Relaxed structures: amorphous As40Se31Te29

A learned potential made each cell by melting and quenching, and DFT then relaxed it at 0 K.

A cell of the glass, with its volume free (As40Se31Te29), relaxed in r2SCAN+rVV10:
100
Lattice="14.4505 0 0 0 14.4505 0 0 0 14.4505" pbc="T T T"
As 13.332 1.842 0.129
Se 10.411 12.42 0.497
Se 5.066 6.21 0.661
As 9.972 0.332 0.893
Se 3.418 2.864 1.018
Se 6.271 9.165 0.962
As 4.741 12.352 1.306
Se 1.551 6.181 1.487
As 11.393 7.182 1.532
As 4.019 9.921 1.637
As 7.041 11.403 1.584
Se 9.105 3.255 1.696
Se 1.643 14.276 1.744
As 1.141 2.213 1.933
Te 13.203 11.41 1.954
Se 10.073 9.185 2.094
Te 12.631 4.256 2.175
As 5.938 4.637 2.337
Te 11.669 0.475 2.894
As 3.219 7.041 3.063
Te 13.409 7.767 3.144
Se 6.384 1.876 3.198
Se 7.786 5.882 3.184
Te 1.216 11.123 3.15
As 10.765 2.92 3.492
As 11.517 10.188 3.707
Te 7.487 14.123 3.806
As 4.079 4.897 4.038
As 14.19 5.352 4.023
As 4.073 1.818 4.148
As 1.326 13.729 4.06
As 6.571 7.692 4.247
Se 1.058 2.204 4.277
Se 9.747 11.789 4.255
Te 4.009 13.538 4.346
Se 1.682 7.513 4.917
Te 4.614 10.311 5.293
Se 10.83 5.758 5.406
Te 8.534 8.237 5.898
As 13.913 10.012 5.913
Te 5.286 6.146 5.967
As 12.964 4.953 6.138
Te 13.028 12.479 6.43
As 10.42 12.684 6.354
Se 7.194 13.843 6.392
Se 4.486 1.905 6.535
As 3.087 8.605 6.599
As 7.301 10.443 6.589
Te 8.045 3.315 6.717
Se 11.343 1.478 6.869
As 4.785 13.998 6.93
Te 1.765 4.18 7.015
Se 1.392 10.331 7.336
Se 0.886 0.411 7.425
As 9.823 5.04 7.509
Te 12.171 8.764 7.49
As 13.899 6.824 7.61
As 9.254 1.421 8.128
Te 9.544 10.875 8.181
As 11.695 3.46 8.275
As 5.91 9.299 8.308
As 1.969 2.072 8.782
Te 2.482 5.913 9.055
As 4.707 11.282 9.249
As 0.816 13.213 9.273
Te 4.813 4.346 9.526
Te 7.93 12.989 9.549
Te 6.068 0.849 9.722
Se 6.964 5.64 9.905
Se 10.08 2.741 9.986
Te 12.946 5.938 9.993
Se 14.424 2.603 10.064
Te 12.708 14.065 10.129
Se 7.345 9.167 10.323
Te 2.949 9.62 10.34
Te 10.626 7.313 10.374
Se 2.406 14.182 10.617
As 13.184 10.037 10.812
As 11.427 11.823 10.825
As 6.424 11.283 11.076
Te 4.958 1.919 12.061
As 1.196 2.578 12.129
As 6.483 5.505 12.316
As 11.378 9.032 12.29
Se 0.108 11.37 12.311
Te 4.608 8.857 12.433
As 12.765 12.978 12.575
Te 7.454 3.102 12.972
Se 7.733 14.048 13.143
Se 0.556 0.558 13.249
Se 11.164 1.364 13.434
Se 13.997 3.868 13.377
Se 4.237 12.677 13.415
Te 8.485 6.695 13.625
Te 12.956 7.73 13.872
As 8.281 11.811 13.906
Te 10.054 4.4 13.984
As 5.532 0.131 14.055
Se 2.735 9.476 14.11
As 3.041 5.034 14.425

A cell of the glass, with its volume free (As40Se31Te29), relaxed in r2SCAN+rVV10:
100
Lattice="14.4711 0 0 0 14.4711 0 0 0 14.4711" pbc="T T T"
As 0.285 5.92 0.059
Se 6.767 12.381 0.07
As 8.647 8.41 0.233
As 2.326 13.325 0.22
Te 10.424 14.087 0.453
Te 1.811 2.733 0.648
Se 9.678 2.936 0.595
Te 12.076 8.707 0.574
Te 13.436 0.688 0.825
Se 4.785 0.943 1.007
As 10.682 11.586 1.238
Se 3.46 6.562 1.32
As 1.406 7.845 1.252
Se 1.326 11.4 1.275
As 4.308 3.221 1.462
As 5.673 9.653 1.471
Se 9.082 6.368 1.582
Se 13.156 5.307 1.761
As 1.347 0.509 1.884
As 7.004 0.723 2.027
Te 7.597 3.336 2.086
Se 7.961 9.514 2.3
As 12.331 2.122 2.865
As 4.487 7.965 3.012
Se 4.928 11.585 2.986
Se 12.01 12.17 3.162
As 2.703 10.819 3.253
Se 10.385 0.775 3.432
As 13.325 10.125 3.391
As 0.398 5.229 3.503
Se 6.226 6.421 3.577
Se 0.788 7.614 3.557
Te 8.323 12.532 4.109
Te 10.669 4.739 4.429
Te 4.25 0.053 4.617
Se 11.656 8.814 4.66
Te 13.639 1.148 4.962
Te 1.855 12.613 4.967
Te 3.472 5.247 5.234
Se 14.375 10.824 5.446
Te 6.008 3.104 5.496
As 11.159 0.786 5.731
Te 13.292 5.12 5.699
As 5.785 6.593 5.958
Te 8.795 7.51 5.971
As 5.621 9.122 5.989
Te 6.768 13.513 6.016
Se 7.88 1.441 6.246
As 13.257 7.908 6.191
As 11.161 12.793 6.202
Se 3.006 0.972 6.648
Te 3.203 9.19 6.943
Te 9.992 3.901 6.991
As 8.754 9.888 6.989
Te 1.575 5.206 7.247
As 4.468 2.695 7.585
Te 13.412 12.884 7.635
As 3.778 11.566 7.929
Se 9.677 12.946 8.108
As 9.21 6.165 8.227
Se 11.938 7.662 8.224
As 6.764 9.089 8.249
As 10.716 9.794 8.623
As 7.152 4.82 8.766
Se 5.954 1.28 8.893
As 10.46 0.536 9.039
Se 13.695 2.074 8.957
Se 5.872 11.128 9.189
Se 2.06 11.421 9.645
As 12.799 14.408 9.686
As 3.869 5.894 9.774
Se 8.791 3.398 9.88
Se 3.288 8.2 10.234
As 2.232 13.679 10.51
Te 0.171 5.34 10.616
Se 6.163 6.018 10.614
Te 9.478 8.764 10.675
As 4.504 1.552 10.82
As 10.52 4.879 10.804
As 14.126 2.83 11.199
Te 9.113 14.269 11.189
Se 4.407 13.712 11.526
Se 2.612 4.871 11.638
Te 0.161 9.124 12.004
As 6.012 9.288 12.037
Te 11.672 2.927 12.215
Se 11.395 11.43 12.195
Te 6.416 2.364 12.424
As 11.404 13.844 12.403
Se 9.072 5.752 12.559
As 2.577 8.214 12.554
Te 8.04 10.917 12.587
Te 0.645 13.351 12.637
As 13.162 7.233 13.087
Te 3.895 10.451 13.13
Te 5.106 4.401 13.621
Se 6.424 7.714 13.941
As 7.812 0.009 14.23
As 12.684 11.124 14.229
As 10.429 5.194 14.459

A cell of the glass, with its volume free (As40Se31Te29), relaxed in r2SCAN+rVV10:
100
Lattice="14.5786 0 0 0 14.5786 0 0 0 14.5786" pbc="T T T"
Se 1.869 6.694 0.017
Se 1.412 13.29 0.204
As 13.621 4.465 0.545
As 1.616 10.918 0.586
As 4.457 13.455 0.622
As 14.206 6.915 0.843
As 4.143 10.982 0.777
Te 11.871 13.04 0.971
Se 5.078 7.069 1.193
Se 4.892 3.867 1.321
Se 6.727 13.361 1.595
As 2.92 8.052 1.721
Se 10.707 8.617 1.69
Te 14.14 1.147 1.755
Te 6.992 8.546 1.932
As 7.36 1.065 1.963
As 12.808 9.745 2.06
Te 10.48 0.461 2.258
Te 1.479 3.129 2.27
Te 11.686 4.479 2.31
As 2.666 13.937 2.323
As 5.087 1.857 2.608
Te 7.698 4.546 3.338
As 0.021 6.419 3.324
As 11.915 11.757 3.26
As 12.365 2.134 3.386
Se 2.097 11.871 3.472
Se 2.375 6.582 3.575
Te 9.426 11.008 3.678
Te 13.682 8.711 4.319
As 6.257 2.727 4.616
Se 4.108 14.542 4.764
Te 0.168 3.547 4.856
Te 10.866 7.006 5.089
Te 3.942 3.77 5.28
As 13.105 14.419 5.282
As 6.941 13.47 5.398
As 8.97 5.218 5.528
Se 7.109 8.05 5.508
Te 5.519 11.248 5.583
As 3.182 12.492 5.564
As 9.611 1.3 5.838
Te 0.752 1.074 5.947
Se 9.07 12.238 5.924
Se 10.56 3.503 6.138
Se 2.706 9.313 6.232
Te 13.905 12.18 6.433
As 9.668 8.859 6.647
Se 11.554 0.51 7.03
As 7.158 6.32 7.037
Te 3.597 6.53 7.067
Te 0.117 6.969 7.739
Te 4.475 0.503 7.85
Se 8.304 1.456 7.857
As 6.887 14.029 7.872
Te 4.477 3.987 7.991
Se 11.838 9.387 7.965
As 4.052 9.731 8.097
Te 0.181 4.254 8.196
As 12.173 7.116 8.534
Te 8.881 7.384 8.683
As 14.485 13.121 8.78
Se 3.064 11.625 9.213
As 0.788 10.914 9.534
Te 11.565 3.839 9.554
Te 3.104 7.601 9.589
Te 9.066 11.695 9.639
Se 12.17 12.951 9.564
Te 7.361 3.954 10.091
Se 1.892 1.73 10.187
As 1.922 4.146 10.195
As 4.279 1.339 10.438
Te 6.537 11.065 10.488
Se 12.709 7.459 10.937
Se 7.193 0.303 11.364
As 9.627 3.734 11.405
As 12.783 5.125 11.503
Se 6.033 7.442 11.562
As 10.283 1.385 11.729
Se 3.733 13.949 11.699
As 0.881 11.922 11.81
As 12.292 13.053 11.956
Se 0.375 4.407 12.141
As 6.525 5.216 12.31
As 8.091 8.554 12.3
Te 9.898 11.996 12.303
As 5.91 13.062 12.258
Se 4.208 4.586 12.51
Se 13.359 10.956 12.526
As 1.874 9.936 12.848
Se 4.254 10.323 13.014
As 8.63 0.433 13.319
Se 12.029 2.108 13.259
Se 9.113 6.685 13.464
As 11.549 4.446 13.679
Te 11.153 8.198 13.726
As 4.37 2.549 13.895
Se 2.05 2.227 14.127
Te 7.402 10.173 14.336
Se 7.698 2.335 14.468

A cell of the glass, with its volume free (As40Se31Te29), relaxed in r2SCAN+rVV10:
100
Lattice="14.6052 0 0 0 14.6052 0 0 0 14.6052" pbc="T T T"
Te 3.152 8.715 0.127
As 0.692 9.696 0.216
Te 0.739 0.73 0.517
Te 9.576 1.142 0.816
Se 8.901 11.93 1.108
Se 11.762 9.501 1.436
As 12.714 2.653 1.508
Te 3.257 5.176 1.62
Te 3.83 12.418 1.583
Te 5.686 2.671 1.685
As 0.545 3.124 1.669
Se 12.409 13.119 1.881
Te 8.104 8.313 2.122
Te 6.975 5.838 2.317
Te 6.014 10.224 2.456
As 8.222 2.553 2.61
Se 11.865 4.568 2.75
Te 0.984 6.38 2.746
As 3.837 8.734 2.696
As 10.594 14.353 2.839
As 3.061 14.555 2.935
As 2.315 10.703 2.973
As 11.412 11.201 3.091
Se 0.895 13.702 3.654
Se 12.341 1.18 3.867
Se 0.976 2.545 3.949
As 13.636 10.509 4.124
Se 7.762 0.784 4.22
Se 3.858 4.672 4.487
As 5.515 1.643 4.578
As 11.172 3.171 4.62
As 1.45 4.791 4.829
Te 8.036 5.234 4.928
Te 7.589 12.1 4.929
As 11.058 7.502 5.004
Se 9.622 9.439 5.045
Se 4.292 14.213 4.998
Se 13.334 8.349 5.165
Se 2.866 11.056 5.295
As 1.335 12.854 5.862
Se 13.69 11.937 6.061
Te 6.576 7.17 6.188
Te 9.753 12.989 6.397
Te 12.864 3.757 6.623
As 4.448 5.685 6.679
Te 2.703 7.67 6.737
Se 5.628 2.48 6.807
As 6.256 10.774 6.785
Se 1.664 1.656 7.145
As 10.371 10.524 7.101
As 13.864 1.363 7.157
Te 10.588 6.691 7.529
As 7.102 0.791 7.674
Te 9.411 2.131 7.67
Te 4.905 12.648 8.081
Te 1.983 3.882 8.37
Te 8.191 10.042 8.494
As 12.88 7.358 8.625
As 4.839 6.392 9.438
Se 13.414 1.755 9.498
Te 2.286 7.241 9.488
As 4.956 9.784 9.576
Se 10.965 13.492 9.615
As 6.701 2.043 9.746
Se 12.588 9.497 9.841
As 1.385 10.975 9.925
As 10.149 1.139 10.017
Se 4.482 1.098 10.156
As 13.241 14.054 10.222
Se 13.035 5.708 10.345
As 10.924 4.468 10.382
As 6.161 11.765 10.45
Te 2.027 13.438 10.577
As 2.998 2.934 10.653
Se 9.037 5.889 10.677
Se 5.982 7.928 10.902
Se 8.042 0.518 11.058
As 4.843 4.531 11.064
As 10.668 9.325 11.326
As 3.141 9.86 11.261
As 14.319 10.95 11.805
Te 4.144 12.223 12.217
Se 12.825 0.127 12.525
As 3.756 6.093 12.649
As 10.851 3.364 12.676
Se 14.575 8.718 12.73
Se 11.029 11.277 12.695
As 0.008 1.707 12.789
As 9.149 6.794 12.918
Se 11.4 7.676 12.961
Te 6.636 10.532 13.074
Te 6.306 2.895 13.634
Te 13.23 3.986 13.64
As 8.003 12.769 13.553
Se 0.942 11.857 13.737
Se 2.405 4.525 13.873
Te 6.105 5.837 13.864
Se 9.726 4.855 14.198
Te 6.028 14.326 14.161
As 9.904 10.034 14.538

A cell of the glass, with its volume free (As40Se31Te29), relaxed in r2SCAN+rVV10:
100
Lattice="14.5154 0 0 0 14.5154 0 0 0 14.5154" pbc="T T T"
As 9.592 12.56 0.045
Te 3.544 3.251 0.221
As 4.502 11.272 0.332
Se 9.078 0.422 0.359
As 10.273 3.623 0.488
As 2.019 11.237 0.605
Se 11.305 5.765 0.866
Te 13.172 0.886 0.957
As 7.932 7.4 1.024
As 1.506 6.036 1.146
Se 14.46 7.872 1.172
Se 4.567 13.655 1.209
As 2.209 13.637 1.422
Te 5.357 4.963 1.653
Se 12.758 11.492 1.714
Te 0.849 2.076 2.273
As 9.774 6.602 2.503
As 9.742 0.261 2.664
Te 14.361 4.578 2.684
Se 4.786 8.634 2.741
Se 7.55 10.832 2.671
Se 11.158 8.572 2.824
Se 1.689 10.46 2.887
As 6.476 1.879 2.97
Te 10.211 2.866 3.015
As 7.168 8.525 3.141
As 3.877 6.46 3.326
Te 13.601 13.196 3.402
As 1.729 12.697 3.748
Se 7.596 14.331 3.662
As 9.398 11.448 4.138
Te 4.166 1.569 4.214
As 7.074 5.27 4.51
As 10.108 9.182 4.902
Te 4.891 12.266 4.965
As 7.362 2.892 5.077
Se 12.034 6.116 5.346
Se 0.702 7.752 5.328
Se 13.11 2.703 5.426
Se 4.91 5.824 5.411
As 1.205 5.459 5.711
Se 11.252 14.298 5.837
As 3.68 10.169 5.895
As 12.179 10.074 5.986
As 5.195 2.663 6.379
Te 8.666 5.894 6.51
Te 8.396 11.992 6.532
Te 1.326 11.275 6.581
As 13.462 4.708 6.669
As 13.08 7.835 6.668
As 9.049 0.041 6.837
Te 6.747 9.073 6.864
Se 0.244 0.435 7.147
As 4.149 13.635 7.128
As 12.5 1.258 7.292
Se 5.931 0.671 7.615
Se 2.119 5.719 8.024
As 4.65 9.989 8.159
As 10.833 10.402 8.164
As 6.779 6.86 8.308
Te 1.14 9.169 8.429
As 1.597 3.438 8.546
As 10.605 7.439 8.747
Te 8.985 3.045 8.792
Se 5.1 12.242 8.87
Te 0.68 13.278 9.111
Te 11.594 12.69 9.162
As 9.139 13.554 9.202
Se 11.489 5.367 9.658
Se 3.553 3.209 9.913
As 13.803 6.047 9.905
Se 11.924 9.038 9.922
Se 7.149 4.258 10.107
As 8.431 7.557 10.087
Se 14.333 3.714 10.248
Te 4.471 6.726 10.397
Se 8.11 9.904 10.413
As 3.444 0.848 10.489
Te 9.789 1.129 10.673
Te 1.353 10.461 10.857
Te 14.039 0.159 11.26
As 3.899 9.939 11.518
Se 5.373 1.058 11.943
Te 8.279 5.348 12.179
As 5.141 3.362 12.543
Te 13.523 6.529 12.53
Te 1.888 0.755 12.616
Se 4.189 12.099 12.615
As 7.336 10.032 12.748
Te 5.647 7.086 12.834
Se 11.295 12.862 12.89
Se 7.78 12.451 12.991
Se 12.821 9.977 13.221
Te 1.357 4.915 13.302
As 0.345 8.698 13.433
Se 3.616 8.712 13.592
Te 12.436 2.827 13.666
Te 7.404 3.244 13.874
As 13.381 12.21 13.973
Te 9.369 9.028 14.08

A cell of the glass, with its volume free (As40Se31Te29), relaxed in r2SCAN+rVV10:
100
Lattice="14.6024 0 0 0 14.6024 0 0 0 14.6024" pbc="T T T"
As 9.011 0.673 0.179
Se 12.332 5.25 0.411
Se 1.897 14.188 0.633
Te 0.774 3.132 0.746
Te 9.855 6.169 0.65
As 13.271 12.683 0.67
Se 12.383 10.445 1
As 10.265 2.691 1.056
Te 8.523 9.558 1.095
As 1.016 11.997 1.107
Te 6.618 6.644 1.207
Te 9.072 12.255 1.199
Se 0.313 7.539 1.517
Te 3.876 9.569 1.646
Se 12.209 1.41 1.725
Te 4.532 3.145 1.813
Te 4.942 12.833 2.521
Te 6.846 4.356 2.677
As 13.531 9.119 2.72
Se 11.582 7.673 2.896
Te 2.622 4.477 3.385
As 6.615 8.368 3.373
Se 1.258 12.185 3.501
As 11.21 0.593 3.758
As 3.067 8.088 3.765
As 6.99 11.796 3.813
Se 12.677 13.284 3.846
As 0.254 14.35 3.768
As 10.165 9.314 4.025
Te 4.304 0.369 4.131
As 12.238 3.949 4.269
Se 8.305 13.698 4.511
Se 9.914 4.164 4.623
Se 5.12 7.058 4.682
Se 8.482 7.749 4.783
Se 2.959 9.897 5.404
Se 12.399 1.842 5.486
As 3.166 2.922 5.464
Te 0.726 6.16 5.874
Se 0.894 2.494 6
Se 6.814 2.766 6.008
Se 5.875 11.77 6.009
Te 11.788 9.082 6.132
As 0.736 0.048 6.212
Te 12.728 5.474 6.386
Te 3.214 13.826 6.437
As 11.939 11.658 6.496
As 7.619 13.24 6.81
As 8.683 1.735 7.042
Te 14.542 11.454 6.954
As 10.227 3.741 7.224
As 3.489 8.322 7.21
Te 3.596 4.739 7.292
Se 8.816 11.238 7.45
Se 8.992 5.707 7.745
As 5.988 3.895 8.007
As 5.687 9.198 8.022
As 13.012 14.458 8.171
Te 0.081 7.716 8.685
As 10.821 11.674 8.752
As 5.291 1.732 8.916
As 1.528 1.311 9.237
As 2.248 9.158 9.248
Se 4.748 11.053 9.29
As 14.179 12.543 9.327
Se 10.82 14.03 9.264
Te 7.828 1.362 9.553
Te 5.661 7.091 9.581
As 11.125 8.232 9.569
Se 13.76 1.582 9.685
As 10.723 3.358 9.811
Se 1.735 13.457 9.774
Se 12.497 4.918 10.035
As 8.95 5.078 10.188
As 3.199 7.178 10.571
As 9.284 9.664 10.595
Te 13.27 9.03 10.837
Te 4.681 2.898 11.188
As 10.812 6.405 11.186
Se 2.086 2.552 11.26
Te 5.281 13.678 11.431
As 5.29 11.028 11.718
Se 8.563 8.007 12.275
Te 10.578 11.105 12.337
Te 0.514 6.271 12.451
Se 10.05 0.816 12.645
Se 4.3 7.854 12.659
Se 3.184 11.226 12.932
Se 14.031 12.516 12.94
As 1.024 14.323 12.978
Te 14.022 1.908 13.279
As 10.942 3.005 13.292
Te 8.665 4.462 13.312
Te 7.675 12.648 13.418
As 10.267 8.792 13.828
As 2.601 9.052 13.888
Te 2.409 5.02 14.071
As 5.554 14.114 14.1
As 13.434 7.263 14.221
Se 6.816 1.593 14.277
